Relaxed structures: Immm Nb3B4(001) on R3m NiS(11-20)

5 cells of Nb3B4(001) on 3 of NiS(11-20), with [100] along [0001]; the film is strained by −0.5% and −0.8% in the plane and +0.4% along its normal. The learned potential PET-MAD placed the film on the substrate, for up to three pairs of terminations. DFT then relaxed up to 6 Å on each side of the interface, with the rest of the substrate held and the rest of the film rigid, and the same atoms of each slab alone.

The interface (40 B, 30 Nb, 27 Ni and 27 S atoms), relaxed in r2SCAN+rVV10:
124
Lattice="3.1176 0 0 0 16.4049 0 0 0 40.32" pbc="T T F"
S 1.108 0.676 6.678
S 0.069 6.144 6.678
S 2.148 11.612 6.678
Ni 1.593 4.707 7.311
Ni 0.554 10.175 7.311
Ni 2.632 15.643 7.311
S 0.018 3.534 8.232
S 2.096 9.002 8.232
S 1.057 14.471 8.232
Ni 2.997 1.38 8.434
Ni 1.958 6.848 8.434
Ni 0.918 12.316 8.434
Ni 2.087 4.801 9.776
Ni 1.048 10.269 9.776
Ni 0.009 15.738 9.776
S 1.46 0.946 9.998
S 0.42 6.415 9.998
S 2.499 11.883 9.998
S 2.525 3.654 11.58
S 1.486 9.122 11.58
S 0.447 14.591 11.58
Ni 1.036 2.014 11.927
Ni 3.114 7.483 11.927
Ni 2.075 12.951 11.927
S 2.525 0.894 13.174
Ni 1.036 4.174 13.174
S 1.486 6.362 13.174
Ni 3.114 9.642 13.174
S 0.447 11.831 13.174
Ni 2.075 15.11 13.174
Ni 1.036 2.014 14.421
Ni 3.114 7.483 14.421
Ni 2.075 12.951 14.421
S 2.533 3.649 14.821
S 1.458 9.109 14.767
S 0.466 14.586 14.768
S 1.545 0.905 16.273
S 2.313 11.856 16.286
S 0.482 6.333 16.391
Ni 0.841 10.234 16.607
Ni 0.032 15.755 16.56
Ni 2.087 4.748 16.837
Ni 3.111 1.487 17.68
Ni 0.733 12.336 17.838
Ni 2.107 6.909 17.928
S 2.295 9.107 17.889
S 0.404 3.608 18.132
S 0.671 14.426 18.227
Ni 2.254 15.639 19.038
Ni 0.711 10.137 19.107
S 0.577 6.915 19.529
S 2.244 11.713 19.488
S 0.713 0.652 19.584
Ni 2.245 3.745 19.951
Nb 0.64 8.594 21.403
Nb 0.665 11.873 21.427
Nb 0.663 15.277 21.389
Nb 0.643 2.086 21.513
Nb 0.636 5.414 21.46
B 2.199 3.749 22.217
B 2.211 13.59 22.235
B 2.204 0.438 22.321
B 2.197 7.027 22.314
B 2.208 10.241 22.281
B 0.65 13.582 23.128
B 0.644 0.432 23.186
B 0.637 3.749 23.177
B 0.637 7.028 23.176
B 0.648 10.277 23.153
Nb 2.198 2.096 24.092
Nb 2.197 5.371 24.089
Nb 2.202 8.659 24.086
Nb 2.206 11.937 24.077
Nb 2.202 15.194 24.081
B 0.642 0.44 25.006
B 0.64 3.733 25.002
B 0.642 7.011 25.006
B 0.644 10.297 24.998
B 0.645 13.568 24.987
B 2.201 0.447 25.957
B 2.2 3.733 25.967
B 2.2 7.01 25.959
B 2.202 10.294 25.954
B 2.202 13.568 25.95
Nb 0.643 2.089 26.709
Nb 0.643 5.37 26.709
Nb 0.643 8.651 26.709
Nb 0.643 11.932 26.709
Nb 0.643 15.213 26.709
Nb 2.201 0.448 28.543
Nb 2.201 3.729 28.543
Nb 2.201 7.01 28.543
Nb 2.201 10.291 28.543
Nb 2.201 13.572 28.543
B 0.641 2.089 29.28
B 0.641 5.37 29.28
B 0.641 8.651 29.28
B 0.641 11.932 29.28
B 0.641 15.213 29.28
B 2.199 2.088 30.233
B 2.199 5.369 30.233
B 2.199 8.65 30.233
B 2.199 11.931 30.233
B 2.199 15.212 30.233
Nb 0.64 0.447 31.135
Nb 0.64 3.728 31.135
Nb 0.64 7.009 31.135
Nb 0.64 10.29 31.135
Nb 0.64 13.571 31.135
B 2.199 2.087 32.043
B 2.199 5.368 32.043
B 2.199 8.649 32.043
B 2.199 11.93 32.043
B 2.199 15.211 32.043
B 0.641 2.085 32.984
B 0.641 5.366 32.984
B 0.641 8.647 32.984
B 0.641 11.928 32.984
B 0.641 15.209 32.984
Nb 2.2 0.448 33.695
Nb 2.2 3.729 33.695
Nb 2.2 7.01 33.695
Nb 2.2 10.29 33.695
Nb 2.2 13.572 33.695

The strained slab of Immm Nb3B4(001) alone (40 B and 30 Nb atoms), relaxed in r2SCAN+rVV10:
70
Lattice="3.1176 0 0 0 16.4049 0 0 0 25.6" pbc="T T F"
Nb 0.624 2.077 6.699
Nb 0.624 5.358 6.699
Nb 0.624 8.639 6.699
Nb 0.624 11.92 6.699
Nb 0.624 15.2 6.699
B 2.183 0.436 7.409
B 2.183 3.717 7.409
B 2.183 6.998 7.409
B 2.183 10.279 7.409
B 2.183 13.56 7.409
B 0.624 0.436 8.318
B 0.624 3.717 8.318
B 0.624 6.998 8.318
B 0.624 10.279 8.318
B 0.624 13.56 8.318
Nb 2.182 2.076 9.259
Nb 2.182 5.357 9.259
Nb 2.182 8.639 9.259
Nb 2.182 11.919 9.259
Nb 2.182 15.2 9.259
B 0.624 0.436 10.172
B 0.624 3.717 10.172
B 0.624 6.998 10.172
B 0.624 10.279 10.172
B 0.624 13.56 10.172
B 2.182 0.436 11.126
B 2.182 3.717 11.126
B 2.182 6.998 11.126
B 2.182 10.279 11.126
B 2.182 13.56 11.126
Nb 0.624 2.076 11.882
Nb 0.624 5.357 11.882
Nb 0.624 8.639 11.882
Nb 0.624 11.919 11.882
Nb 0.624 15.2 11.882
Nb 2.182 0.436 13.717
Nb 2.182 3.717 13.717
Nb 2.182 6.998 13.717
Nb 2.182 10.279 13.717
Nb 2.182 13.56 13.717
B 0.622 2.077 14.454
B 0.622 5.358 14.454
B 0.622 8.639 14.454
B 0.622 11.92 14.454
B 0.622 15.201 14.454
B 2.179 2.076 15.407
B 2.179 5.357 15.407
B 2.179 8.638 15.407
B 2.179 11.919 15.407
B 2.179 15.2 15.407
Nb 0.621 0.435 16.309
Nb 0.621 3.716 16.309
Nb 0.621 6.997 16.309
Nb 0.621 10.278 16.309
Nb 0.621 13.559 16.309
B 2.18 2.075 17.217
B 2.18 5.356 17.217
B 2.18 8.637 17.217
B 2.18 11.918 17.217
B 2.18 15.199 17.217
B 0.622 2.073 18.157
B 0.622 5.354 18.157
B 0.622 8.635 18.157
B 0.622 11.916 18.157
B 0.622 15.197 18.157
Nb 2.181 0.435 18.869
Nb 2.181 3.716 18.869
Nb 2.181 6.997 18.869
Nb 2.181 10.278 18.869
Nb 2.181 13.559 18.869

The interface (40 B, 30 Nb, 27 Ni and 27 S atoms), relaxed in r2SCAN+rVV10:
124
Lattice="3.1176 0 0 0 16.4049 0 0 0 40.32" pbc="T T F"
S 0.057 0.907 6.61
S 2.135 6.375 6.61
S 1.096 11.843 6.61
Ni 0.539 4.934 7.371
Ni 2.618 10.402 7.371
Ni 1.578 15.87 7.371
Ni 1.695 1.765 7.995
Ni 0.655 7.233 7.995
Ni 2.734 12.701 7.995
S 2.077 3.82 8.321
S 1.038 9.288 8.321
S 3.117 14.756 8.321
S 1.564 0.944 10.009
S 0.525 6.413 10.009
S 2.603 11.881 10.009
Ni 2.045 4.749 10.344
Ni 1.006 10.217 10.344
Ni 3.084 15.685 10.344
Ni 3.114 1.44 11.576
S 0.447 3.628 11.576
Ni 2.075 6.908 11.576
S 2.525 9.097 11.576
Ni 1.036 12.376 11.576
S 1.486 14.565 11.576
Ni 2.075 4.748 12.823
Ni 1.036 10.217 12.823
Ni 3.114 15.685 12.823
S 1.486 0.92 13.17
S 0.447 6.388 13.17
S 2.525 11.857 13.17
S 2.516 3.653 14.725
S 1.504 9.119 14.735
S 0.461 14.566 14.742
Ni 1.006 2.024 15.035
Ni 0.013 7.485 15.049
Ni 2.091 12.947 15.084
S 2.464 0.882 16.295
Ni 1.016 4.165 16.317
S 1.518 6.338 16.257
Ni 0.038 9.605 16.341
S 0.456 11.812 16.317
Ni 2.185 15.114 16.357
Ni 0.906 1.995 17.488
Ni 0.025 7.402 17.534
Ni 2.092 12.882 17.538
S 2.455 3.573 17.956
S 1.54 9.005 17.991
S 0.797 14.677 18.112
Ni 2.349 16.085 18.961
S 0.546 6.092 19.273
Ni 0.941 10.55 19.347
S 0.8 1.117 19.54
S 2.404 12.142 19.563
Ni 2.265 4.539 19.962
Nb 0.803 12.501 21.448
Nb 0.767 15.88 21.411
Nb 0.742 2.683 21.456
Nb 0.76 9.314 21.502
Nb 0.737 6.09 21.568
B 2.299 4.367 22.207
B 2.315 1.058 22.322
B 2.308 7.711 22.335
B 2.332 14.216 22.263
B 2.332 10.894 22.361
B 0.757 1.062 23.186
B 0.746 4.366 23.171
B 0.753 7.694 23.247
B 0.771 10.917 23.211
B 0.769 14.203 23.159
Nb 2.314 2.722 24.098
Nb 2.313 6.01 24.137
Nb 2.327 12.573 24.125
Nb 2.321 15.827 24.108
Nb 2.319 9.3 24.153
B 0.759 1.077 25.026
B 0.755 4.359 25.021
B 0.763 10.94 25.048
B 0.764 14.206 25.024
B 0.757 7.651 25.057
B 2.318 1.083 25.971
B 2.316 4.359 25.988
B 2.318 7.642 26.01
B 2.32 10.933 26
B 2.321 14.207 25.984
Nb 0.76 2.724 26.744
Nb 0.76 6.005 26.744
Nb 0.76 9.286 26.744
Nb 0.76 12.567 26.744
Nb 0.76 15.848 26.744
Nb 2.318 1.084 28.578
Nb 2.318 4.365 28.578
Nb 2.318 7.646 28.578
Nb 2.318 10.927 28.578
Nb 2.318 14.208 28.578
B 0.758 2.725 29.315
B 0.758 6.006 29.315
B 0.758 9.287 29.315
B 0.758 12.568 29.315
B 0.758 15.849 29.315
B 2.316 2.724 30.268
B 2.316 6.005 30.268
B 2.316 9.286 30.268
B 2.316 12.566 30.268
B 2.316 15.848 30.268
Nb 0.757 1.083 31.17
Nb 0.757 4.364 31.17
Nb 0.757 7.645 31.17
Nb 0.757 10.926 31.17
Nb 0.757 14.207 31.17
B 2.316 2.723 32.078
B 2.316 6.004 32.078
B 2.316 9.285 32.078
B 2.316 12.566 32.078
B 2.316 15.847 32.078
B 0.758 2.721 33.019
B 0.758 6.002 33.019
B 0.758 9.283 33.019
B 0.758 12.564 33.019
B 0.758 15.845 33.019
Nb 2.317 1.083 33.73
Nb 2.317 4.364 33.73
Nb 2.317 7.645 33.73
Nb 2.317 10.926 33.73
Nb 2.317 14.207 33.73

The interface (40 B, 30 Nb, 27 Ni and 27 S atoms), relaxed in r2SCAN+rVV10:
124
Lattice="3.1176 0 0 0 16.4049 0 0 0 40.32" pbc="T T F"
S 1.765 3.626 6.783
S 0.726 9.094 6.783
S 2.804 14.562 6.783
Ni 0.178 2.309 7.435
Ni 2.257 7.778 7.435
Ni 1.218 13.246 7.435
S 1.693 0.957 8.335
S 0.654 6.426 8.335
S 2.732 11.894 8.335
Ni 1.943 4.643 8.751
Ni 0.904 10.111 8.751
Ni 2.983 15.579 8.751
Ni 0.061 1.426 9.999
S 0.365 3.626 10.034
Ni 2.139 6.894 9.999
S 2.443 9.094 10.034
Ni 1.1 12.363 9.999
S 1.404 14.562 10.034
Ni 2.038 4.761 11.246
Ni 0.999 10.229 11.246
Ni 3.077 15.698 11.246
S 1.486 0.92 11.596
S 0.447 6.388 11.596
S 2.525 11.857 11.596
S 2.525 3.654 13.144
S 1.486 9.122 13.144
S 0.447 14.591 13.144
Ni 1.036 2.014 13.491
Ni 3.114 7.483 13.491
Ni 2.075 12.951 13.491
S 2.53 0.892 14.692
Ni 0.999 4.199 14.728
S 0.474 11.805 14.746
Ni 2.099 15.102 14.709
S 1.445 6.394 14.816
Ni 0.039 9.619 14.792
Ni 0.996 2.023 15.911
Ni 2.132 12.935 15.97
Ni 3.113 7.506 16.116
S 2.463 3.677 16.313
S 0.515 14.551 16.27
S 1.575 9.153 16.431
S 1.464 0.823 17.666
S 2.838 12.002 17.982
Ni 0.048 15.685 18.105
S 0.219 6.364 18.192
Ni 1.856 4.684 18.318
Ni 1.38 10.456 18.38
Ni 3.02 1.452 18.981
S 0.262 3.484 19.313
S 1.647 14.638 19.314
S 2.987 9.395 19.452
Ni 1.64 12.573 19.753
Ni 1.73 6.441 19.93
Nb 0.095 11.12 21.294
Nb 0.125 14.6 21.258
Nb 0.189 1.526 21.382
Nb 0.173 4.69 21.381
Nb 0.12 8.018 21.425
B 1.703 6.353 22.123
B 1.678 12.865 22.052
B 1.733 3.089 22.237
B 1.67 9.615 22.249
B 1.713 16.261 22.162
B 0.124 12.921 22.978
B 0.151 16.217 23.037
B 0.165 3.09 23.115
B 0.146 6.358 23.09
B 0.119 9.637 23.117
Nb 1.711 1.431 24.002
Nb 1.712 4.73 24.005
Nb 1.698 7.989 24.004
Nb 1.684 11.298 23.957
Nb 1.697 14.565 23.952
B 0.152 3.079 24.92
B 0.145 6.355 24.909
B 0.137 9.649 24.92
B 0.136 12.929 24.863
B 0.145 16.193 24.892
B 1.698 12.929 25.83
B 1.704 16.192 25.843
B 1.706 3.082 25.871
B 1.703 6.359 25.877
B 1.698 9.648 25.864
Nb 0.143 1.438 26.608
Nb 0.143 4.72 26.608
Nb 0.143 8 26.608
Nb 0.143 11.281 26.608
Nb 0.143 14.562 26.608
Nb 1.702 3.079 28.442
Nb 1.702 6.36 28.442
Nb 1.702 9.641 28.442
Nb 1.702 12.922 28.442
Nb 1.702 16.203 28.442
B 0.142 1.439 29.179
B 0.142 4.72 29.179
B 0.142 8.001 29.179
B 0.142 11.282 29.179
B 0.142 14.563 29.179
B 1.699 1.438 30.132
B 1.699 4.719 30.132
B 1.699 8 30.132
B 1.699 11.281 30.132
B 1.699 14.562 30.132
Nb 0.141 3.078 31.035
Nb 0.141 6.359 31.035
Nb 0.141 9.64 31.035
Nb 0.141 12.921 31.035
Nb 0.141 16.202 31.035
B 1.7 1.437 31.942
B 1.7 4.718 31.942
B 1.7 7.999 31.942
B 1.7 11.28 31.942
B 1.7 14.561 31.942
B 0.142 1.435 32.883
B 0.142 4.716 32.883
B 0.142 7.997 32.883
B 0.142 11.278 32.883
B 0.142 14.559 32.883
Nb 1.7 3.078 33.595
Nb 1.7 6.359 33.595
Nb 1.7 9.64 33.595
Nb 1.7 12.921 33.595
Nb 1.7 16.202 33.595
